Relaxed structures from a DFT study of these cases:
- cleavage on the (210) plane of RuAl (Pm-3m)
- the (210) surface of RuAl (Pm-3m); cut between atomic planes 0.67 Å apart, with Ru outermost on one side and Al on the other

They can include metastable forms, forms that only their symmetry keeps from distorting, and reference structures, such as a clean host or a free molecule. Many lattices were held, and may come from another functional. Learned potentials proposed many of the starting structures, and made any amorphous part.

A slab (12 Al and 12 Ru atoms), relaxed in r2SCAN with the first 6 atoms held:
24
Lattice="2.981 0 0 0 6.6656 0 0 0 27.8" pbc="T T F"
Ru 0 0 12.249
Al 1.49 4.666 12.916
Ru 0 2.666 13.582
Al 1.49 0.667 14.249
Ru 0 5.333 14.915
Al 1.49 3.333 15.582
Al 1.49 4.454 6.417
Ru 0 2.57 6.942
Al 1.49 0.646 7.655
Ru 0 5.339 8.188
Al 1.49 3.307 8.935
Ru 0 1.319 9.616
Al 1.49 5.985 10.24
Ru 0 4.002 10.911
Al 1.49 2.007 11.592
Ru 0 1.344 16.273
Al 1.49 6.017 16.897
Ru 0 4.005 17.559
Al 1.49 2.048 18.299
Ru 0 0.052 18.899
Al 1.49 4.732 19.454
Ru 0 2.81 20.338
Al 1.49 0.685 20.84
Ru 0 5.212 21.407

A slab (12 Al and 12 Ru atoms, net moment 1.5 μB), relaxed in r2SCAN with the first 6 atoms held:
24
Lattice="2.981 0 0 0 6.6656 0 0 0 27.8" pbc="T T F"
Ru 0 0 12.249
Al 1.491 4.666 12.916
Ru 0 2.666 13.582
Al 1.491 0.667 14.249
Ru 0 5.333 14.915
Al 1.491 3.333 15.582
Al 1.491 4.458 6.417
Ru 0 2.573 6.939
Al 1.491 0.647 7.652
Ru 0 5.341 8.189
Al 1.491 3.309 8.935
Ru 0 1.321 9.614
Al 1.491 5.988 10.24
Ru 0 4.003 10.912
Al 1.491 2.007 11.591
Ru 0 1.339 16.265
Al 1.491 6.018 16.912
Ru 0 4.001 17.558
Al 1.491 2.03 18.273
Ru 0 0.043 18.93
Al 1.491 4.714 19.454
Ru 0 2.797 20.333
Al 1.491 0.704 20.866
Ru 0 5.225 21.416

A slab (24 Al and 24 Ru atoms, net moment 3.5 μB), relaxed in r2SCAN with the first 12 atoms held:
48
Lattice="2.981 0 0 0 13.3313 0 0 0 27.8" pbc="T T F"
Ru 0 0 12.249
Ru 0 6.666 12.249
Al 1.49 4.666 12.916
Al 1.49 11.332 12.916
Ru 0 2.666 13.582
Ru 0 9.332 13.582
Al 1.49 0.667 14.249
Al 1.49 7.332 14.249
Ru 0 5.333 14.915
Ru 0 11.998 14.915
Al 1.49 3.333 15.582
Al 1.49 9.998 15.582
Al 1.49 4.458 6.42
Al 1.49 11.124 6.42
Ru 0 2.573 6.938
Ru 0 9.238 6.938
Al 1.49 0.648 7.65
Al 1.49 7.314 7.65
Ru 0 5.343 8.19
Ru 0 12.009 8.19
Al 1.49 3.31 8.933
Al 1.49 9.975 8.933
Ru 0 1.323 9.616
Ru 0 7.988 9.616
Al 1.49 5.989 10.238
Al 1.49 12.655 10.238
Ru 0 4.004 10.911
Ru 0 10.669 10.911
Al 1.49 2.007 11.592
Al 1.49 8.673 11.592
Ru 0 1.338 16.266
Ru 0 8.004 16.266
Al 1.49 6.017 16.913
Al 1.49 12.683 16.913
Ru 0 4.001 17.558
Ru 0 10.667 17.558
Al 1.49 2.032 18.275
Al 1.49 8.698 18.275
Ru 0 0.045 18.931
Ru 0 6.71 18.931
Al 1.49 4.715 19.454
Al 1.49 11.381 19.454
Ru 0 2.797 20.336
Ru 0 9.463 20.336
Al 1.49 0.703 20.869
Al 1.49 7.369 20.869
Ru 0 5.222 21.417
Ru 0 11.888 21.417

A slab (24 Al and 24 Ru atoms), relaxed in r2SCAN with the first 14 atoms held:
48
Lattice="2.981 0 0 0 13.3313 0 0 0 28.5" pbc="T T F"
Ru 0 0 12.249
Ru 0 6.665 12.249
Al 1.491 4.666 12.916
Al 1.491 11.331 12.916
Ru 0 2.666 13.582
Ru 0 9.332 13.582
Al 1.491 0.666 14.249
Al 1.491 7.332 14.249
Ru 0 5.332 14.915
Ru 0 11.998 14.915
Al 1.491 3.333 15.582
Al 1.491 9.998 15.582
Ru 0 1.333 16.248
Ru 0 7.999 16.248
Al 1.491 11.078 6.433
Ru 0 9.181 6.969
Ru 0 2.813 7.084
Al 1.491 0.743 7.661
Al 1.491 7.206 7.653
Ru 0 5.17 8.204
Ru 0 12.042 8.158
Al 1.491 9.985 8.931
Al 1.491 3.266 9.055
Ru 0 1.303 9.627
Ru 0 7.971 9.594
Al 1.491 5.98 10.224
Al 1.491 12.631 10.231
Ru 0 4.015 10.947
Ru 0 10.656 10.909
Al 1.491 2 11.61
Al 1.491 8.661 11.583
Al 1.491 5.998 16.887
Al 1.491 12.669 16.915
Ru 0 3.983 17.551
Ru 0 10.673 17.588
Al 1.491 2.018 18.274
Al 1.491 8.699 18.267
Ru 0 0.028 18.903
Ru 0 6.695 18.871
Al 1.491 4.732 19.443
Al 1.491 11.344 19.567
Ru 0 2.828 20.294
Ru 0 9.287 20.339
Al 1.491 0.792 20.845
Al 1.491 7.255 20.837
Ru 0 5.185 21.413
Ru 0 12.148 21.529
Al 1.491 10.251 22.065

A slab (24 Al and 24 Ru atoms, net moment 3.9 μB), relaxed in r2SCAN with the first 12 atoms held:
48
Lattice="5.9619 0 0 2.981 6.6656 0 0 0 27.8" pbc="T T F"
Ru 0 0 12.249
Ru 2.981 0 12.249
Al 4.471 4.666 12.916
Al 7.452 4.666 12.916
Ru 2.981 2.666 13.582
Ru 5.962 2.666 13.582
Al 1.49 0.667 14.249
Al 4.471 0.667 14.249
Ru 2.981 5.333 14.915
Ru 5.962 5.333 14.915
Al 1.49 3.333 15.582
Al 4.471 3.333 15.582
Al 4.471 4.458 6.421
Al 7.452 4.458 6.421
Ru 2.981 2.573 6.938
Ru 5.962 2.573 6.938
Al 1.49 0.649 7.65
Al 4.471 0.649 7.65
Ru 2.981 5.344 8.189
Ru 5.962 5.344 8.189
Al 1.49 3.31 8.933
Al 4.471 3.31 8.933
Ru 2.981 1.324 9.614
Ru 5.962 1.324 9.614
Al 4.471 5.99 10.238
Al 7.452 5.99 10.238
Ru 2.981 4.004 10.912
Ru 5.962 4.004 10.912
Al 1.49 2.007 11.591
Al 4.471 2.007 11.591
Ru 2.981 1.338 16.265
Ru 5.962 1.338 16.265
Al 4.471 6.017 16.914
Al 7.452 6.017 16.914
Ru 2.981 4.001 17.558
Ru 5.962 4.001 17.558
Al 1.49 2.032 18.274
Al 4.471 2.032 18.274
Ru 2.981 0.045 18.931
Ru 5.962 0.045 18.931
Al 4.471 4.715 19.454
Al 7.452 4.715 19.454
Ru 2.981 2.797 20.336
Ru 5.962 2.797 20.336
Al 1.49 0.703 20.87
Al 4.471 0.703 20.87
Ru 2.981 5.224 21.416
Ru 5.962 5.224 21.416

A slab (24 Al and 24 Ru atoms), relaxed in r2SCAN with the first 12 atoms held:
48
Lattice="5.9619 0 0 2.981 6.6656 0 0 0 27.8" pbc="T T F"
Ru 0 0 12.249
Ru 2.981 0 12.249
Al 4.472 4.666 12.916
Al 7.453 4.666 12.916
Ru 2.981 2.666 13.582
Ru 5.962 2.666 13.582
Al 1.491 0.667 14.249
Al 4.472 0.667 14.249
Ru 2.981 5.333 14.915
Ru 5.962 5.333 14.915
Al 1.491 3.333 15.582
Al 4.472 3.333 15.582
Al 4.472 4.461 6.419
Al 7.453 4.461 6.419
Ru 2.982 2.578 6.94
Ru 5.962 2.578 6.94
Al 1.491 0.655 7.648
Al 4.472 0.654 7.649
Ru 2.981 5.349 8.187
Ru 5.962 5.349 8.187
Al 1.491 3.313 8.93
Al 4.472 3.312 8.93
Ru 2.981 1.325 9.615
Ru 5.963 1.325 9.615
Al 4.472 5.991 10.236
Al 7.453 5.991 10.237
Ru 2.981 4.006 10.91
Ru 5.962 4.006 10.91
Al 1.491 2.009 11.592
Al 4.472 2.009 11.591
Ru 2.974 1.341 16.274
Ru 5.97 1.341 16.274
Al 4.472 6.014 16.904
Al 7.453 6.02 16.91
Ru 2.967 4.001 17.557
Ru 5.977 4.001 17.557
Al 4.472 2.035 18.258
Al 1.491 2.053 18.33
Ru 2.988 0.052 18.923
Ru 5.956 0.052 18.923
Al 4.472 4.747 19.372
Al 7.453 4.697 19.506
Ru 3.101 2.8 20.355
Ru 5.842 2.8 20.355
Al 1.491 0.786 20.832
Al 4.472 0.569 20.907
Ru 3.156 5.184 21.403
Ru 5.787 5.184 21.403
